Relaxed surfaces of Ba3SnO (Pm-3m)

Miller indices refer to the conventional cell with roughly a = 5.4 Å. A slab's termination, or an adsorbate's site, needn't be the most stable one. Unless it was free, the lattice is the bulk crystal's, which may come from another functional.

A (110) slab with Ba4O2 beyond the crystal's formula (22 Ba, 8 O and 6 Sn atoms), relaxed in r2SCAN+rVV10:
36
Lattice="5.4359 0 0 0 15.3751 0 0 0 31.1751" pbc="T T F"
Ba 0 15.365 7.873
O 2.718 0.023 8.288
Ba 2.718 2.081 9.613
Ba 2.718 13.501 9.94
Ba 2.718 6.288 10.139
Sn 0 0.056 11.592
O 2.718 4.093 11.603
Ba 0 11.191 11.602
Ba 0 3.946 11.873
O 2.718 11.585 11.877
Sn 0 7.53 12.035
Ba 2.718 1.803 13.489
Ba 2.718 9.496 13.475
Ba 2.718 13.294 13.755
Ba 2.718 5.666 13.905
O 2.718 0.076 15.459
Ba 0 15.315 15.497
Sn 0 3.844 15.588
Sn 0 11.531 15.588
O 2.718 7.612 15.716
Ba 0 7.747 15.678
Ba 2.718 2.021 17.271
Ba 2.718 9.769 17.42
Ba 2.718 5.884 17.686
Ba 2.718 13.567 17.7
Sn 0 0.158 19.14
Ba 0 3.741 19.302
O 2.718 11.478 19.298
O 2.718 3.594 19.572
Sn 0 7.631 19.583
Ba 0 11.872 19.573
Ba 2.718 1.4 21.036
Ba 2.718 9.561 21.235
Ba 2.718 5.606 21.562
O 2.718 7.665 22.887
Ba 0 7.698 23.302

A (110) slab (9 Ba, 3 O and 3 Sn atoms), relaxed in r2SCAN+rVV10:
15
Lattice="5.4359 0 0 0 7.6876 0 0 0 27.3313" pbc="T T F"
Ba 2.718 2.227 8.333
O 2.718 0.26 9.888
Ba 0 7.59 9.94
Sn 0 3.624 10.004
Ba 2.718 5.549 11.326
Ba 2.718 1.734 12.092
Sn 0 0 13.666
Ba 0 3.844 13.666
O 2.718 3.844 13.666
Ba 2.718 5.953 15.239
Ba 2.718 2.139 16.006
Sn 0 4.064 17.328
Ba 0 0.098 17.391
O 2.718 7.428 17.444
Ba 2.718 5.461 18.998

A (110) slab with Ba6O4 beyond the crystal's formula (18 Ba, 8 O and 4 Sn atoms), relaxed in r2SCAN+rVV10:
30
Lattice="7.6876 0 0 0 10.8719 0 0 0 27.3313" pbc="T T F"
Ba 0 0 7.548
O 0 2.222 8.448
O 0 8.649 8.448
Ba 1.846 2.947 9.726
Ba 5.842 2.947 9.726
Ba 1.846 7.924 9.726
Ba 5.842 7.924 9.726
Ba 3.844 0 11.636
Sn 0 0 11.786
O 3.844 2.708 11.758
Sn 0 5.436 11.789
O 3.844 8.164 11.758
Ba 3.844 5.436 12.048
Ba 1.922 2.563 13.666
Ba 5.766 2.563 13.666
Ba 1.922 8.309 13.666
Ba 5.766 8.309 13.666
Ba 0 5.436 15.284
Sn 3.844 0 15.546
Sn 3.844 5.436 15.542
O 0 2.708 15.574
O 0 8.164 15.574
Ba 0 0 15.695
Ba 1.998 2.947 17.605
Ba 5.69 2.947 17.605
Ba 1.998 7.924 17.605
Ba 5.69 7.924 17.605
O 3.844 2.222 18.884
O 3.844 8.649 18.884
Ba 3.844 0 19.784

A (110) slab with Ba2 beyond the crystal's formula (20 Ba, 6 O and 6 Sn atoms), relaxed in r2SCAN+rVV10:
32
Lattice="5.4359 0 0 0 15.3751 0 0 0 27.3313" pbc="T T F"
Ba 2.718 13.729 7.778
Ba 2.718 2.513 8.086
Ba 2.718 9.607 8.159
O 2.718 0.067 9.589
Sn 0 11.574 9.706
Ba 0 7.427 9.847
Ba 0 0.124 9.936
O 2.718 7.886 9.906
Sn 0 3.701 10.076
Ba 2.718 5.591 11.484
Ba 2.718 13.309 11.598
Ba 2.718 1.792 11.942
Ba 2.718 9.462 11.961
Ba 0 11.526 13.611
O 2.718 11.595 13.645
Sn 0 0 13.666
Ba 0 3.849 13.72
O 2.718 3.78 13.687
Sn 0 7.688 13.666
Ba 2.718 5.913 15.37
Ba 2.718 13.583 15.39
Ba 2.718 2.066 15.734
Ba 2.718 9.784 15.847
Sn 0 11.674 17.255
O 2.718 7.489 17.425
Ba 0 15.251 17.395
Ba 0 7.948 17.485
Sn 0 3.801 17.626
O 2.718 15.308 17.742
Ba 2.718 5.768 19.173
Ba 2.718 12.862 19.245
Ba 2.718 1.646 19.553

A (110) slab with Ba6Sn2 beyond the crystal's formula (18 Ba, 4 O and 6 Sn atoms), relaxed in r2SCAN+rVV10:
28
Lattice="9.4153 0 0 3.1384 8.8768 0 0 0 27.3313" pbc="T T F"
Ba 8.315 2.551 7.899
Ba 4.239 6.326 7.899
Ba 3.367 1.897 9.229
Ba 9.187 6.98 9.229
Sn 0 0 9.931
Sn 6.277 4.438 9.931
O 4.708 0 9.955
Ba 6.273 1.107 11.652
Ba 6.28 7.77 11.652
Ba 9.417 3.33 11.849
Ba 3.137 5.547 11.849
Ba 0 0 13.666
Sn 3.138 2.219 13.666
O 7.846 2.219 13.666
Ba 6.277 4.438 13.666
O 4.708 6.658 13.666
Sn 9.415 6.658 13.666
Ba 6.275 1.109 15.482
Ba 6.278 7.768 15.482
Ba 9.419 3.331 15.679
Ba 3.135 5.546 15.679
Sn 0 0 17.4
O 1.569 4.438 17.377
Sn 6.277 4.438 17.4
Ba 2.91 2.542 18.102
Ba 9.643 6.335 18.102
Ba 7.377 1.887 19.432
Ba 5.177 6.989 19.432

A (110) slab with Ba4O2 beyond the crystal's formula (10 Ba, 4 O and 2 Sn atoms), relaxed in r2SCAN+rVV10:
16
Lattice="5.4359 0 0 0 7.6876 0 0 0 27.3313" pbc="T T F"
Ba 0 0 7.769
O 2.718 0 8.227
Ba 2.718 1.91 9.771
Ba 2.718 5.778 9.771
Sn 0 0 11.674
O 2.718 3.844 11.813
Ba 0 3.844 11.86
Ba 2.718 1.922 13.666
Ba 2.718 5.766 13.666
Ba 0 0 15.471
O 2.718 0 15.519
Sn 0 3.844 15.658
Ba 2.718 1.934 17.561
Ba 2.718 5.754 17.561
O 2.718 3.844 19.104
Ba 0 3.844 19.562
